Relaxed structures from a DFT study of the reaction N-H* + MoF6 → N-MoF5* + HF (first ligand exchange) on β-Si3N4(0001) with 6.0 NH2 and 6.0 NH per nm²

They can include metastable forms and reference structures, such as a clean host or a free molecule. Learned potentials proposed many of the starting structures, and made any amorphous part.

A slab (F5H44MoN69Si45), relaxed in r2SCAN+rVV10 with the first 60 atoms held:
164
Lattice="13.1581 0 0 -6.5791 11.3953 0 0 0 25" pbc="T T F"
H 10.907 0.976 6
H 6.859 1.361 6
H 1.971 1.461 6
H 4.328 4.775 6
H 0.28 5.159 6
H 8.55 5.26 6
H -2.251 8.573 6
H 6.859 8.958 6
H 1.971 9.058 6
H 4.546 1.866 6.36
H -0.657 2.727 6.36
H 9.269 3.005 6.359
H -2.033 5.664 6.36
H 5.922 6.525 6.36
H 2.689 6.803 6.359
H 4.546 9.463 6.36
H -0.657 10.323 6.36
H -3.89 10.602 6.359
N 8.772 0 7.197
Si 10.487 0.212 7.197
Si 7.731 1.379 7.197
Si 1.52 2.207 7.197
N -0.203 2.392 7.197
N 4.609 2.426 7.197
N 8.752 2.779 7.197
N 2.193 3.798 7.197
Si 3.908 4.011 7.197
Si 1.152 5.177 7.197
Si 8.099 6.006 7.197
N -1.97 6.225 7.197
N 6.376 6.191 7.197
N 2.173 6.577 7.197
N -4.386 7.597 7.197
Si -2.672 7.809 7.197
Si 7.731 8.975 7.197
Si 1.52 9.804 7.197
N -0.203 9.989 7.197
N 4.609 10.023 7.197
N -4.406 10.375 7.197
N 4.386 0 8.649
N 10.985 1.02 8.649
N 1.97 1.372 8.649
N 6.783 1.406 8.649
Si 5.059 1.591 8.649
Si -1.152 2.42 8.649
Si 9.251 3.586 8.649
N -2.193 3.799 8.649
N 4.406 4.818 8.649
N 0.203 5.205 8.649
N 8.549 5.171 8.649
Si -1.52 5.389 8.649
Si 5.427 6.218 8.649
Si 2.672 7.384 8.649
N 4.386 7.597 8.649
N -2.173 8.617 8.649
N 1.97 8.969 8.649
N 6.782 9.003 8.649
Si 5.059 9.188 8.649
Si -1.152 10.017 8.649
Si -3.908 11.183 8.649
Si 10.494 0.202 10.107
Si 7.738 1.393 10.105
Si 1.504 2.205 10.103
N -0.219 2.397 10.098
N 4.619 2.418 10.098
N 8.762 2.792 10.095
N 2.19 3.798 10.126
Si 3.912 3.999 10.1
Si 1.154 5.178 10.099
Si 8.092 6.008 10.102
N -1.96 6.214 10.092
N 6.364 6.184 10.091
N 2.192 6.577 10.1
N -4.386 7.599 10.123
Si -2.666 7.801 10.104
Si 7.741 8.99 10.105
Si 1.499 9.813 10.087
N -0.221 9.991 10.093
N 4.616 10.007 10.101
N -4.399 10.395 10.097
N 2.193 11.394 10.121
Si 2.71 7.431 11.501
N 1.944 8.959 11.536
N 4.384 0.01 11.647
N 10.993 0.998 11.561
N 1.957 1.387 11.558
N 6.798 1.424 11.556
Si 5.084 1.591 11.562
Si -1.167 2.405 11.561
Si 9.243 3.602 11.561
N -2.193 3.798 11.648
N 4.385 4.821 11.554
N 0.214 5.236 11.56
N 8.54 5.179 11.553
Si -1.521 5.389 11.557
Si 5.435 6.199 11.555
N 4.405 7.596 11.644
N -2.17 8.603 11.555
N 6.806 9.019 11.562
Si 5.094 9.195 11.567
Si -1.173 10.01 11.555
Si -3.914 11.205 11.562
N -0.15 2.428 12.935
N 4.595 2.469 12.949
N 8.74 2.736 12.943
N 6.434 6.214 12.934
N -2.013 6.257 12.937
N -0.159 10.017 12.922
N 4.56 10.046 12.942
N -4.41 10.339 12.945
Si 10.481 0.226 13.037
Si 7.717 1.37 13.035
Si 1.543 2.21 13.028
Si 3.916 4.023 13.024
Si 1.093 5.102 13.03
Si 8.133 6.013 13.023
N 2.199 6.558 13
Si -2.672 7.837 13.034
Si 7.731 8.968 13.038
Si 1.53 9.842 12.974
N 8.776 0.009 13.12
N 2.202 3.815 13.154
N -4.377 7.604 13.167
H 3.055 6.292 13.54
H 9.475 2.714 13.648
H -2.432 5.63 13.625
H 6.102 6.908 13.606
H 1.794 7.292 13.62
H -3.665 10.316 13.641
H -0.511 10.642 13.646
H 4.232 1.84 13.664
H -0.549 2.978 13.691
H 4.359 9.448 13.739
N 2.111 1.416 14.44
N 4.278 5.014 14.376
N 8.7 5.193 14.427
N -2.236 8.722 14.441
N 1.944 8.926 14.364
N 6.756 8.858 14.442
N 10.881 1.097 14.463
N 6.768 1.241 14.457
N 0.165 5.177 14.453
H -0.545 5.894 14.515
H 1.8 0.473 14.621
H 8.373 4.256 14.611
H 5.228 5.293 14.564
H 11.856 1.218 14.694
H 6.153 1.989 14.735
H -1.263 8.847 14.684
H 6.074 9.545 14.718
H 7.236 0.816 15.248
H 3.731 4.931 15.221
H 10.365 0.773 15.275
H 2.11 1.971 15.284
H 0.701 5.137 15.311
H 8.728 5.744 15.272
H 7.17 8.425 15.253
H -2.763 8.481 15.27
F 4.12 8.896 15.895
F 2.449 6.851 16.059
Mo 2.233 8.736 16.097
F 2.076 10.615 16.327
F 0.424 8.456 16.527
F 2.583 8.76 17.975

A slab (F5H44MoN69Si45), relaxed in r2SCAN+rVV10 with the first 60 atoms held:
164
Lattice="13.1581 0 0 -6.5791 11.3953 0 0 0 25" pbc="T T F"
H 10.907 0.976 6
H 6.859 1.361 6
H 1.971 1.461 6
H 4.328 4.775 6
H 0.28 5.159 6
H 8.55 5.26 6
H -2.251 8.573 6
H 6.859 8.958 6
H 1.971 9.058 6
H 4.546 1.866 6.36
H -0.657 2.727 6.36
H 9.269 3.005 6.359
H -2.033 5.664 6.36
H 5.922 6.525 6.36
H 2.689 6.803 6.359
H 4.546 9.463 6.36
H -0.657 10.323 6.36
H -3.89 10.602 6.359
N 8.772 0 7.197
Si 10.487 0.212 7.197
Si 7.731 1.379 7.197
Si 1.52 2.207 7.197
N -0.203 2.392 7.197
N 4.609 2.426 7.197
N 8.752 2.779 7.197
N 2.193 3.798 7.197
Si 3.908 4.011 7.197
Si 1.152 5.177 7.197
Si 8.099 6.006 7.197
N -1.97 6.225 7.197
N 6.376 6.191 7.197
N 2.173 6.577 7.197
N -4.386 7.597 7.197
Si -2.672 7.809 7.197
Si 7.731 8.975 7.197
Si 1.52 9.804 7.197
N -0.203 9.989 7.197
N 4.609 10.023 7.197
N -4.406 10.375 7.197
N 4.386 0 8.649
N 10.985 1.02 8.649
N 1.97 1.372 8.649
N 6.783 1.406 8.649
Si 5.059 1.591 8.649
Si -1.152 2.42 8.649
Si 9.251 3.586 8.649
N -2.193 3.799 8.649
N 4.406 4.818 8.649
N 0.203 5.205 8.649
N 8.549 5.171 8.649
Si -1.52 5.389 8.649
Si 5.427 6.218 8.649
Si 2.672 7.384 8.649
N 4.386 7.597 8.649
N -2.173 8.617 8.649
N 1.97 8.969 8.649
N 6.782 9.003 8.649
Si 5.059 9.188 8.649
Si -1.152 10.017 8.649
Si -3.908 11.183 8.649
N 8.774 0.001 10.12
Si 10.49 0.19 10.087
Si 7.737 1.39 10.107
Si 1.518 2.209 10.099
N -0.213 2.408 10.1
N 4.613 2.41 10.097
N 8.763 2.793 10.101
N 2.195 3.796 10.126
Si 3.917 3.999 10.103
Si 1.16 5.187 10.1
Si 8.081 6.007 10.106
N -1.958 6.217 10.091
N 6.356 6.187 10.097
N 2.175 6.59 10.098
N 8.77 7.596 10.122
Si -2.67 7.802 10.102
Si 7.735 8.984 10.105
Si 1.504 9.803 10.105
N -0.22 9.991 10.095
N 4.617 10.007 10.093
N -4.402 10.389 10.092
N 11.007 1.003 11.535
Si -1.212 2.43 11.501
N 4.386 0 11.648
N 1.937 1.365 11.56
N 6.797 1.423 11.561
Si 5.08 1.586 11.561
Si 9.227 3.612 11.567
N -2.202 3.815 11.644
N 4.399 4.799 11.558
N 0.211 5.185 11.554
N 8.524 5.183 11.562
Si -1.507 5.406 11.555
Si 5.411 6.202 11.562
Si 2.659 7.406 11.562
N 4.379 7.591 11.647
N -2.177 8.604 11.553
N 1.947 8.974 11.556
N 6.792 9.013 11.555
Si 5.075 9.173 11.556
Si -1.161 10.002 11.562
Si -3.907 11.182 11.557
N 4.551 2.455 12.935
N 8.756 2.725 12.942
N 6.41 6.204 12.946
N -2.02 6.263 12.934
N 2.143 6.544 12.949
N -0.161 9.997 12.943
N 4.564 10.049 12.922
N -4.413 10.322 12.937
Si 10.449 0.203 12.973
Si 7.721 1.366 13.037
Si 1.614 2.194 13.03
N -0.2 2.424 13.001
Si 3.894 4.03 13.028
Si 1.137 5.178 13.024
Si 8.105 6.009 13.039
Si -2.695 7.835 13.024
Si 7.707 8.961 13.035
Si 1.534 9.796 13.035
N 2.184 11.394 13.117
N 2.174 3.798 13.154
N 8.761 7.601 13.167
H -0.397 3.299 13.54
H -0.635 1.707 13.621
H -2.454 5.629 13.606
H 6.056 6.86 13.642
H 4.203 9.432 13.649
H -3.661 10.275 13.626
H -0.509 10.644 13.649
H 4.276 1.834 13.691
H 9.375 2.848 13.739
H 2.867 6.547 13.666
N 11.03 1.025 14.362
N 4.298 4.918 14.441
N 0.098 4.995 14.376
N 8.688 5.219 14.442
N -2.269 8.736 14.427
N 6.723 8.897 14.443
H 1.743 0.382 14.52
N 6.768 1.275 14.463
N 2.013 1.353 14.453
N 2.121 9.041 14.457
H 5.269 5.12 14.622
H -0.618 5.678 14.565
H -1.295 8.921 14.613
H 6.177 2.059 14.695
H 8.432 4.285 14.717
H 1.779 8.139 14.744
H 6.131 9.678 14.688
H 0.445 4.565 15.221
H 2.266 9.664 15.245
H 7.308 0.989 15.273
H 1.789 1.84 15.312
H 3.816 4.64 15.284
H 8.854 5.793 15.255
H -2.762 8.486 15.272
H 7.196 8.558 15.27
F 9.939 2.898 15.91
Mo 11.042 1.358 16.098
F -0.609 2.511 16.072
F 9.503 0.261 16.312
F 5.628 11.336 16.514
F 10.838 1.617 17.979

A slab (F5H44MoN69Si45), relaxed in r2SCAN+rVV10 with the first 60 atoms held:
164
Lattice="13.1581 0 0 -6.5791 11.3953 0 0 0 25" pbc="T T F"
H 10.907 0.976 6
H 6.859 1.361 6
H 1.971 1.461 6
H 4.328 4.775 6
H 0.28 5.159 6
H 8.55 5.26 6
H -2.251 8.573 6
H 6.859 8.958 6
H 1.971 9.058 6
H 4.546 1.866 6.36
H -0.657 2.727 6.36
H 9.269 3.005 6.359
H -2.033 5.664 6.36
H 5.922 6.525 6.36
H 2.689 6.803 6.359
H 4.546 9.463 6.36
H -0.657 10.323 6.36
H -3.89 10.602 6.359
N 8.772 0 7.197
Si 10.487 0.212 7.197
Si 7.731 1.379 7.197
Si 1.52 2.207 7.197
N -0.203 2.392 7.197
N 4.609 2.426 7.197
N 8.752 2.779 7.197
N 2.193 3.798 7.197
Si 3.908 4.011 7.197
Si 1.152 5.177 7.197
Si 8.099 6.006 7.197
N -1.97 6.225 7.197
N 6.376 6.191 7.197
N 2.173 6.577 7.197
N -4.386 7.597 7.197
Si -2.672 7.809 7.197
Si 7.731 8.975 7.197
Si 1.52 9.804 7.197
N -0.203 9.989 7.197
N 4.609 10.023 7.197
N -4.406 10.375 7.197
N 4.386 0 8.649
N 10.985 1.02 8.649
N 1.97 1.372 8.649
N 6.783 1.406 8.649
Si 5.059 1.591 8.649
Si -1.152 2.42 8.649
Si 9.251 3.586 8.649
N -2.193 3.799 8.649
N 4.406 4.818 8.649
N 0.203 5.205 8.649
N 8.549 5.171 8.649
Si -1.52 5.389 8.649
Si 5.427 6.218 8.649
Si 2.672 7.384 8.649
N 4.386 7.597 8.649
N -2.173 8.617 8.649
N 1.97 8.969 8.649
N 6.782 9.003 8.649
Si 5.059 9.188 8.649
Si -1.152 10.017 8.649
Si -3.908 11.183 8.649
Si 10.494 0.202 10.107
Si 7.738 1.393 10.105
Si 1.504 2.205 10.103
N -0.219 2.397 10.098
N 4.619 2.418 10.098
N 8.762 2.792 10.095
N 2.19 3.798 10.126
Si 3.912 3.999 10.099
Si 1.154 5.178 10.099
Si 8.092 6.008 10.102
N -1.96 6.214 10.092
N 6.364 6.184 10.091
N 2.192 6.577 10.1
N -4.386 7.599 10.123
Si -2.666 7.801 10.105
Si 7.741 8.99 10.105
Si 1.499 9.813 10.087
N -0.221 9.991 10.093
N 4.617 10.007 10.101
N -4.399 10.395 10.097
N 2.193 11.394 10.12
Si 2.71 7.431 11.501
N 1.945 8.959 11.535
N 4.384 0.009 11.647
N 10.993 0.998 11.561
N 1.957 1.387 11.558
N 6.798 1.424 11.556
Si 5.084 1.591 11.562
Si -1.167 2.405 11.561
Si 9.242 3.602 11.562
N -2.193 3.798 11.648
N 4.385 4.821 11.554
N 0.214 5.237 11.56
N 8.54 5.18 11.553
Si -1.521 5.389 11.557
Si 5.435 6.199 11.555
N 4.405 7.596 11.644
N -2.17 8.603 11.555
N 6.806 9.019 11.562
Si 5.094 9.195 11.567
Si -1.173 10.01 11.555
Si -3.913 11.205 11.562
N -0.15 2.429 12.935
N 4.595 2.469 12.949
N 8.739 2.737 12.943
N 6.434 6.214 12.934
N -2.013 6.258 12.937
N -0.158 10.015 12.923
N 4.561 10.047 12.942
N -4.411 10.339 12.946
Si 10.481 0.227 13.037
Si 7.717 1.37 13.035
Si 1.542 2.21 13.028
Si 3.916 4.023 13.024
Si 1.094 5.103 13.03
Si 8.133 6.013 13.023
N 2.2 6.558 13.001
Si -2.672 7.837 13.035
Si 7.73 8.968 13.038
Si 1.531 9.842 12.973
N 8.776 0.009 13.117
N 2.202 3.815 13.154
N -4.377 7.605 13.167
H 3.057 6.29 13.54
H 9.474 2.714 13.649
H -2.43 5.63 13.626
H 6.102 6.907 13.607
H 1.797 7.293 13.621
H -3.665 10.316 13.641
H -0.511 10.637 13.648
H 4.234 1.841 13.665
H -0.55 2.978 13.691
H 4.358 9.448 13.739
N 2.111 1.416 14.44
N 4.277 5.014 14.376
N 8.699 5.194 14.427
N -2.237 8.722 14.442
N 1.953 8.927 14.361
N 6.755 8.857 14.442
N 10.879 1.097 14.463
N 6.769 1.239 14.457
N 0.166 5.179 14.454
H -0.542 5.898 14.518
H 1.801 0.473 14.62
H 8.373 4.257 14.613
H 5.227 5.291 14.565
H 11.854 1.218 14.695
H 6.157 1.986 14.742
H -1.264 8.845 14.687
H 6.077 9.546 14.721
H 7.235 0.805 15.245
H 3.731 4.926 15.221
H 10.362 0.772 15.274
H 2.109 1.971 15.285
H 0.702 5.138 15.312
H 8.729 5.746 15.273
H 7.178 8.429 15.252
H -2.764 8.48 15.27
F 4.11 8.924 15.927
F 2.463 6.863 16.07
Mo 2.224 8.745 16.099
F 2.049 10.626 16.315
F 0.409 8.45 16.499
F 2.529 8.784 17.984

A slab (F5H44MoN69Si45), relaxed in r2SCAN+rVV10 with the first 60 atoms held:
164
Lattice="13.1581 0 0 -6.5791 11.3953 0 0 0 25" pbc="T T F"
H 10.907 0.976 6
H 6.859 1.361 6
H 1.971 1.461 6
H 4.328 4.775 6
H 0.28 5.159 6
H 8.55 5.26 6
H -2.251 8.573 6
H 6.859 8.958 6
H 1.971 9.058 6
H 4.546 1.866 6.36
H -0.657 2.727 6.36
H 9.268 3.005 6.359
H -2.033 5.664 6.36
H 5.922 6.525 6.36
H 2.69 6.803 6.359
H 4.546 9.463 6.36
H -0.657 10.323 6.36
H -3.89 10.602 6.359
N 8.772 0 7.197
Si 10.487 0.212 7.197
Si 7.731 1.378 7.197
Si 1.52 2.207 7.197
N -0.203 2.392 7.197
N 4.609 2.426 7.197
N 8.752 2.779 7.197
N 2.193 3.798 7.197
Si 3.908 4.011 7.197
Si 1.152 5.177 7.197
Si 8.099 6.006 7.197
N -1.97 6.225 7.197
N 6.376 6.19 7.197
N 2.173 6.577 7.197
N -4.386 7.597 7.197
Si -2.672 7.809 7.197
Si 7.731 8.975 7.197
Si 1.52 9.804 7.197
N -0.203 9.989 7.197
N 4.609 10.023 7.197
N -4.406 10.375 7.197
N 4.386 0 8.649
N 10.985 1.02 8.649
N 1.97 1.372 8.649
N 6.782 1.406 8.649
Si 5.059 1.591 8.649
Si -1.152 2.42 8.649
Si 9.251 3.586 8.649
N -2.193 3.798 8.649
N 4.406 4.818 8.649
N 0.203 5.205 8.649
N 8.549 5.171 8.649
Si -1.52 5.39 8.649
Si 5.427 6.218 8.649
Si 2.672 7.384 8.649
N 4.386 7.597 8.649
N -2.173 8.617 8.649
N 1.97 8.969 8.649
N 6.782 9.003 8.649
Si 5.059 9.188 8.649
Si -1.152 10.017 8.649
Si -3.908 11.183 8.649
Si 10.494 0.202 10.107
Si 7.738 1.393 10.105
Si 1.504 2.205 10.103
N -0.22 2.397 10.098
N 4.619 2.418 10.098
N 8.762 2.792 10.095
N 2.19 3.798 10.126
Si 3.911 3.998 10.1
Si 1.154 5.178 10.099
Si 8.092 6.008 10.102
N -1.96 6.214 10.093
N 6.363 6.184 10.091
N 2.192 6.577 10.1
N -4.386 7.599 10.123
Si -2.667 7.801 10.105
Si 7.74 8.99 10.106
Si 1.499 9.813 10.088
N -0.221 9.991 10.094
N 4.616 10.007 10.101
N -4.399 10.395 10.097
N 2.193 11.394 10.121
Si 2.71 7.432 11.501
N 1.944 8.959 11.536
N 4.384 0.01 11.648
N 10.992 0.999 11.562
N 1.957 1.388 11.559
N 6.798 1.424 11.557
Si 5.084 1.592 11.563
Si -1.167 2.405 11.562
Si 9.242 3.602 11.562
N -2.193 3.798 11.648
N 4.385 4.821 11.555
N 0.213 5.236 11.56
N 8.54 5.18 11.553
Si -1.521 5.389 11.557
Si 5.435 6.199 11.555
N 4.405 7.596 11.644
N -2.17 8.603 11.555
N 6.806 9.02 11.563
Si 5.094 9.195 11.568
Si -1.173 10.01 11.555
Si -3.913 11.205 11.562
N -0.15 2.429 12.935
N 4.596 2.469 12.95
N 8.739 2.737 12.943
N 6.434 6.213 12.934
N -2.014 6.257 12.937
N -0.159 10.016 12.922
N 4.56 10.046 12.943
N -4.41 10.339 12.945
Si 10.481 0.226 13.038
Si 7.717 1.37 13.035
Si 1.543 2.209 13.028
Si 3.916 4.023 13.025
Si 1.093 5.101 13.03
Si 8.133 6.013 13.023
N 2.198 6.558 13.001
Si -2.672 7.837 13.034
Si 7.731 8.968 13.04
Si 1.529 9.842 12.975
N 8.775 0.009 13.12
N 2.203 3.815 13.154
N -4.377 7.605 13.167
H 3.054 6.294 13.541
H -2.434 5.629 13.624
H 6.099 6.903 13.608
H 1.79 7.29 13.619
H -3.667 10.321 13.642
H -0.515 10.635 13.649
H 4.239 1.841 13.667
H 9.473 2.717 13.65
H -0.549 2.977 13.692
H 4.361 9.448 13.741
N 2.11 1.415 14.441
N 4.278 5.011 14.378
N 8.7 5.194 14.427
N -2.236 8.72 14.443
N 1.942 8.929 14.367
N 6.761 8.86 14.445
N 10.88 1.097 14.464
N 6.769 1.242 14.458
N 0.164 5.176 14.452
H -0.55 5.89 14.508
H 1.797 0.473 14.621
H 8.372 4.259 14.616
H 5.226 5.288 14.574
H 11.856 1.216 14.695
H 6.16 1.992 14.743
H -1.263 8.841 14.69
H 6.072 9.538 14.723
H 7.239 0.813 15.248
H 3.721 4.94 15.218
H 10.365 0.769 15.275
H 2.108 1.971 15.285
H 0.7 5.147 15.311
H 8.733 5.748 15.271
H 7.167 8.414 15.253
H -2.769 8.485 15.269
F 4.138 8.872 15.865
F 2.455 6.843 16.045
Mo 2.253 8.731 16.095
F 2.123 10.611 16.335
F 0.449 8.468 16.551
F 2.634 8.74 17.967

A slab (F5H44MoN69Si45), relaxed in r2SCAN+rVV10 with the first 60 atoms held:
164
Lattice="13.1581 0 0 -6.5791 11.3953 0 0 0 25" pbc="T T F"
H 10.907 0.976 6
H 6.859 1.361 6
H 1.971 1.461 6
H 4.328 4.775 6
H 0.28 5.159 6
H 8.55 5.26 6
H -2.251 8.573 6
H 6.859 8.958 6
H 1.971 9.058 6
H 4.546 1.866 6.36
H -0.657 2.727 6.36
H 9.268 3.005 6.359
H -2.033 5.664 6.36
H 5.922 6.525 6.36
H 2.69 6.803 6.359
H 4.546 9.463 6.36
H -0.657 10.323 6.36
H -3.89 10.602 6.359
N 8.772 0 7.197
Si 10.487 0.212 7.197
Si 7.731 1.378 7.197
Si 1.52 2.207 7.197
N -0.203 2.392 7.197
N 4.609 2.426 7.197
N 8.752 2.779 7.197
N 2.193 3.798 7.197
Si 3.908 4.011 7.197
Si 1.152 5.177 7.197
Si 8.099 6.006 7.197
N -1.97 6.225 7.197
N 6.376 6.19 7.197
N 2.173 6.577 7.197
N -4.386 7.597 7.197
Si -2.672 7.809 7.197
Si 7.731 8.975 7.197
Si 1.52 9.804 7.197
N -0.203 9.989 7.197
N 4.609 10.023 7.197
N -4.406 10.375 7.197
N 4.386 0 8.649
N 10.985 1.02 8.649
N 1.97 1.372 8.649
N 6.782 1.406 8.649
Si 5.059 1.591 8.649
Si -1.152 2.42 8.649
Si 9.251 3.586 8.649
N -2.193 3.798 8.649
N 4.406 4.818 8.649
N 0.203 5.205 8.649
N 8.549 5.171 8.649
Si -1.52 5.39 8.649
Si 5.427 6.218 8.649
Si 2.672 7.384 8.649
N 4.386 7.597 8.649
N -2.173 8.617 8.649
N 1.97 8.969 8.649
N 6.782 9.003 8.649
Si 5.059 9.188 8.649
Si -1.152 10.017 8.649
Si -3.908 11.183 8.649
N 8.773 0.001 10.12
Si 10.49 0.19 10.087
Si 7.736 1.39 10.107
Si 1.518 2.209 10.1
N -0.212 2.408 10.1
N 4.613 2.41 10.098
N 8.763 2.793 10.101
N 2.195 3.796 10.126
Si 3.917 3.999 10.103
Si 1.16 5.187 10.1
Si 8.081 6.007 10.106
N -1.959 6.217 10.091
N 6.355 6.187 10.097
N 2.176 6.59 10.099
N 8.77 7.596 10.122
Si -2.67 7.802 10.102
Si 7.735 8.984 10.105
Si 1.504 9.804 10.105
N -0.22 9.991 10.096
N 4.616 10.007 10.094
N -4.402 10.389 10.093
N 11.006 1.004 11.534
Si -1.212 2.43 11.501
N 4.386 0 11.648
N 1.938 1.365 11.561
N 6.797 1.424 11.561
Si 5.079 1.586 11.562
Si 9.226 3.613 11.567
N -2.203 3.815 11.644
N 4.399 4.8 11.559
N 0.211 5.185 11.554
N 8.523 5.183 11.562
Si -1.507 5.405 11.555
Si 5.411 6.202 11.563
Si 2.659 7.406 11.563
N 4.379 7.591 11.649
N -2.176 8.604 11.553
N 1.948 8.974 11.556
N 6.793 9.013 11.555
Si 5.076 9.174 11.557
Si -1.161 10.002 11.562
Si -3.907 11.181 11.557
N 4.551 2.455 12.935
N 8.755 2.726 12.943
N 6.41 6.204 12.946
N -2.019 6.263 12.935
N 2.143 6.544 12.95
N -0.161 9.998 12.943
N 4.566 10.052 12.924
N -4.412 10.321 12.937
Si 10.449 0.205 12.974
Si 7.721 1.367 13.037
Si 1.613 2.194 13.031
N -0.2 2.425 12.999
Si 3.894 4.03 13.028
Si 1.137 5.178 13.025
Si 8.105 6.008 13.04
Si -2.694 7.834 13.024
Si 7.707 8.96 13.035
Si 1.534 9.797 13.035
N 8.763 -0.001 13.118
N 2.174 3.798 13.153
N 8.761 7.6 13.167
H -0.398 3.299 13.539
H -0.634 1.708 13.619
H -2.451 5.628 13.607
H 6.057 6.86 13.642
H -3.659 10.271 13.625
H -0.508 10.646 13.649
H 4.276 1.834 13.693
H 9.38 2.847 13.735
H 2.868 6.545 13.666
H 4.207 9.436 13.652
N 11.025 1.035 14.359
N 4.296 4.919 14.441
N 0.098 4.996 14.377
N 8.688 5.221 14.444
N -2.268 8.735 14.427
N 6.724 8.892 14.443
H 1.746 0.377 14.51
N 6.766 1.274 14.462
N 2.009 1.352 14.454
N 2.121 9.042 14.458
H 5.268 5.121 14.623
H -0.616 5.68 14.568
H -1.294 8.921 14.612
H 6.176 2.059 14.696
H 8.433 4.289 14.728
H 1.78 8.138 14.742
H 6.133 9.673 14.693
H 0.443 4.56 15.22
H 2.255 9.665 15.247
H 7.308 0.988 15.272
H 1.755 1.831 15.31
H 3.815 4.639 15.284
H 8.863 5.8 15.252
H -2.76 8.486 15.273
H 7.195 8.547 15.268
F 10.031 2.953 15.929
Mo 11.067 1.368 16.095
F -0.544 2.471 16.052
F 9.493 0.327 16.324
F 5.614 11.306 16.487
F 10.908 1.614 17.983
